Relaxed crystal structures

CdBe2O3 (R-3c), relaxed in r2SCAN:
{"group": "R-3c", "cell": {"a": 5.107, "c": 19.101}, "sites": [["Cd", "6a", 0, 0, 0.25], ["Be", "12c", 0, 0, 0.0811], ["O", "18e", 0.4154, 0, 0.25]]}

CdBe2O3 (Cmc21), relaxed in r2SCAN:
{"group": "Cmc2_1", "cell": {"a": 9.011, "b": 5.139, "c": 4.678}, "sites": [["Cd", "4a", 0, 0.3103, 0.99], ["Be", "8b", 0.1799, 0.8451, 1.007], ["O", "8b", 0.2113, 0.8707, 0.3558], ["O", "4a", 0, 0.2468, 0.4651]]}

CdBe2O3 (Pca21), relaxed in r2SCAN:
{"group": "Pca2_1", "cell": {"a": 4.724, "b": 30.514, "c": 4.489}, "sites": [["Be", "4a", 0.0834, 0.0218, -0.0102], ["O", "4a", 0.0849, 0.0219, 0.3663], ["Be", "4a", 0.5834, 0.0657, -0.0101], ["O", "4a", 0.5849, 0.0655, 0.3663], ["Be", "4a", 0.0831, 0.1092, -0.0103], ["O", "4a", 0.0851, 0.1096, 0.3663], ["Be", "4a", 0.5833, 0.1533, -0.0101], ["O", "4a", 0.585, 0.1526, 0.3664], ["Be", "4a", 0.0829, 0.1968, -0.0102], ["O", "4a", 0.0891, 0.1982, 0.3645], ["Be", "4a", 0.5926, 0.2396, 0], ["O", "4a", 0.5978, 0.2366, 0.3564], ["Cd", "4a", 0.4849, 0.3044, 0.4575], ["O", "4a", 0.5005, 0.2986, 0.9491], ["Cd", "4a", 0.5026, 0.3808, 0.9521], ["O", "4a", 0.4986, 0.3822, 0.4516], ["Cd", "4a", 0.4993, 0.4607, 0.4515], ["O", "4a", 0.5006, 0.4602, 0.9515]]}

CdBe2O3 (P-421m), relaxed in r2SCAN:
{"group": "P-42_1m", "cell": {"a": 4.67, "c": 30.266}, "sites": [["Be", "4e", 0.1731, 0.6731, 0.022], ["O", "4e", 0.3125, 0.8125, -0.0221], ["Be", "4e", 0.1731, 0.6731, -0.0662], ["O", "4e", 0.3125, 0.8125, 0.066], ["Be", "4e", 0.1732, 0.6732, 0.11], ["O", "4e", 0.3125, 0.8125, -0.1103], ["Be", "4e", 0.1727, 0.6727, -0.1545], ["O", "4e", 0.3122, 0.8122, 0.1537], ["Be", "4e", 0.172, 0.672, 0.198], ["O", "4e", 0.3137, 0.8137, -0.1993], ["Be", "4e", 0.1661, 0.6661, -0.2417], ["O", "4e", 0.3185, 0.8185, 0.2388], ["Cd", "4e", 0.2331, 0.7331, 0.3067], ["O", "4e", 0.2448, 0.7448, -0.2999], ["Cd", "4e", 0.2464, 0.7464, -0.3816], ["O", "4e", 0.2476, 0.7476, 0.3834], ["Cd", "4e", 0.2489, 0.7489, 0.4611], ["O", "4e", 0.249, 0.749, -0.4604]]}

CdBe2O3 (Pbcn), relaxed in r2SCAN:
{"group": "Pbcn", "cell": {"a": 9.038, "b": 5.145, "c": 4.67}, "sites": [["Cd", "4c", 0, 0.3109, 0.25], ["O", "4c", 0, 0.7529, 0.25], ["Be", "8d", 0.1803, 0.8451, 0.2835], ["O", "8d", 0.2125, 0.8719, 0.6328]]}

CdBe2O3 (P42/mnm), relaxed in r2SCAN:
{"group": "P4_2/mnm", "cell": {"a": 5.03, "c": 9.037}, "sites": [["Cd", "4f", 0.3062, 0.3062, 0], ["O", "4g", 0.2366, -0.2366, 0], ["Be", "8j", 0.3389, 0.3389, 0.3233], ["O", "8j", 0.168, 0.168, 0.2086]]}

CdBe2O3 (P61), relaxed in r2SCAN:
{"group": "P6_1", "cell": {"a": 5.145, "c": 15.161}, "sites": [["Cd", "6a", 0.3659, 0.0024, -0.003], ["Be", "6a", 0.0292, 0.3341, -0.01], ["Be", "6a", 0.716, 0.6928, 0.0145], ["O", "6a", 0.3617, -0.0641, 0.1464], ["O", "6a", -0.0693, 0.3593, 0.1768], ["O", "6a", 0.7894, 0.7922, 0.1272]]}

MgBe2O3 (P61), relaxed in r2SCAN:
{"group": "P6_1", "cell": {"a": 5.016, "c": 14.009}, "sites": [["Mg", "6a", 0.3403, -0.0101, -0.003], ["Be", "6a", 0.0074, 0.3289, -0.0038], ["Be", "6a", 0.6916, 0.6732, 0.0198], ["O", "6a", 0.3494, -0.0522, 0.1429], ["O", "6a", -0.0459, 0.3364, 0.1797], ["O", "6a", 0.7433, 0.7357, 0.1408]]}

CdBe2O3 (Pm), relaxed in r2SCAN:
{"group": "Pm", "cell": {"a": 4.704, "b": 31.215, "c": 4.472, "beta": 89.87}, "sites": [["Be", "1a", 0.083, 0, 0], ["Be", "1a", 0.4162, 0, 0.5], ["O", "1a", 0.0841, 0, 0.3764], ["O", "1a", 0.4151, 0, 0.8764], ["Be", "2c", 0.5829, 0.0428, 0.0003], ["Be", "2c", 0.9161, 0.0429, 0.4997], ["O", "2c", 0.5842, 0.0426, 0.3764], ["O", "2c", 0.9152, 0.043, 0.8764], ["Be", "2c", 0.0834, 0.0858, -0.0001], ["Be", "2c", 0.4169, 0.0853, 0.5], ["O", "2c", 0.0846, 0.0858, 0.3763], ["O", "2c", 0.4152, 0.0857, 0.8765], ["Be", "2c", 0.583, 0.1286, 0.0014], ["Be", "2c", 0.9167, 0.1289, 0.4984], ["O", "2c", 0.5855, 0.1273, 0.3765], ["O", "2c", 0.9158, 0.1291, 0.8762], ["Be", "2c", 0.0856, 0.1713, 0.0001], ["Be", "2c", 0.4191, 0.1704, 0.5012], ["O", "2c", 0.0899, 0.1722, 0.3754], ["O", "2c", 0.4152, 0.1717, 0.8758], ["Be", "2c", 0.584, 0.2143, 0.0104], ["Be", "2c", 0.9138, 0.2151, 0.5003], ["O", "2c", 0.5997, 0.2086, 0.3708], ["O", "2c", 0.9161, 0.216, 0.8745], ["Be", "2c", 0.0919, 0.2525, 0.0383], ["Cd", "2c", 0.4815, 0.2739, 0.4749], ["O", "2c", 0.0051, 0.2632, 0.3658], ["O", "2c", 0.4084, 0.2602, 0.9525], ["Cd", "2c", -0.0168, 0.3422, 0.4356], ["Cd", "2c", 0.4813, 0.3457, 0.9449], ["O", "2c", -0.0198, 0.3459, 0.9343], ["O", "2c", 0.4851, 0.3451, 0.4434], ["Cd", "2c", -0.0182, 0.4218, 0.9377], ["Cd", "2c", 0.4828, 0.4233, 0.4404], ["O", "2c", -0.017, 0.4221, 0.4376], ["O", "2c", 0.4817, 0.4222, 0.9404], ["Cd", "1b", -0.0174, 0.5, 0.4384], ["Cd", "1b", 0.482, 0.5, 0.9397], ["O", "1b", -0.018, 0.5, 0.9383], ["O", "1b", 0.4826, 0.5, 0.4397]]}

CdBe2O3 (Pca21), relaxed in r2SCAN:
{"group": "Pca2_1", "cell": {"a": 4.744, "b": 20.277, "c": 4.502}, "sites": [["Be", "4a", 0.0831, 0.0326, -0.0105], ["O", "4a", 0.0855, 0.0334, 0.3661], ["Be", "4a", 0.5833, 0.099, -0.0103], ["O", "4a", 0.5854, 0.0977, 0.3662], ["Be", "4a", 0.0829, 0.1642, -0.0105], ["O", "4a", 0.0897, 0.1664, 0.3642], ["Be", "4a", 0.5926, 0.2286, -0.0001], ["O", "4a", 0.5987, 0.2239, 0.356], ["Cd", "4a", 0.4841, 0.3255, 0.4583], ["O", "4a", 0.5002, 0.3168, 0.9494], ["Cd", "4a", 0.5034, 0.4395, 0.9532], ["O", "4a", 0.498, 0.4422, 0.4527]]}

CdBe2O3 (Imm2), relaxed in r2SCAN:
{"group": "Imm2", "cell": {"a": 2.866, "b": 8.893, "c": 4.268}, "sites": [["Cd", "2a", 0, 0, 0], ["O", "2b", 0, 0.5, 0.8915], ["Be", "4d", 0, 0.3251, 0.0094], ["O", "4d", 0, 0.2051, 0.7166]]}

CdBe2O3 (C2/c), relaxed in r2SCAN:
{"group": "C2/c", "cell": {"a": 60.26, "b": 4.724, "c": 4.623, "beta": 93.77}, "sites": [["Cd", "8f", 0.0196, 0.2495, 0.0168], ["Cd", "8f", 0.0595, 0.2529, 0.5504], ["Cd", "8f", 0.0976, 0.2342, 0.0769], ["Be", "8f", 0.1295, 0.3403, 0.5678], ["Be", "8f", 0.1503, 0.1649, 0.0911], ["Be", "8f", 0.1734, 0.3362, 0.7641], ["Be", "8f", 0.1942, 0.1641, 0.2807], ["Be", "8f", 0.2176, 0.3363, 0.6427], ["Be", "8f", 0.2383, 0.1638, 0.1605], ["O", "8f", 0.0199, 0.2504, 0.517], ["O", "8f", 0.0588, 0.2486, 0.0506], ["O", "8f", 0.1001, 0.249, 0.5913], ["O", "8f", 0.1314, 0.3547, 0.2212], ["O", "8f", 0.1493, 0.1505, 0.7263], ["O", "8f", 0.1739, 0.3459, 0.1269], ["O", "8f", 0.1939, 0.1547, 0.6457], ["O", "8f", 0.2178, 0.3449, 0.2779], ["O", "8f", 0.2381, 0.1551, 0.7951]]}
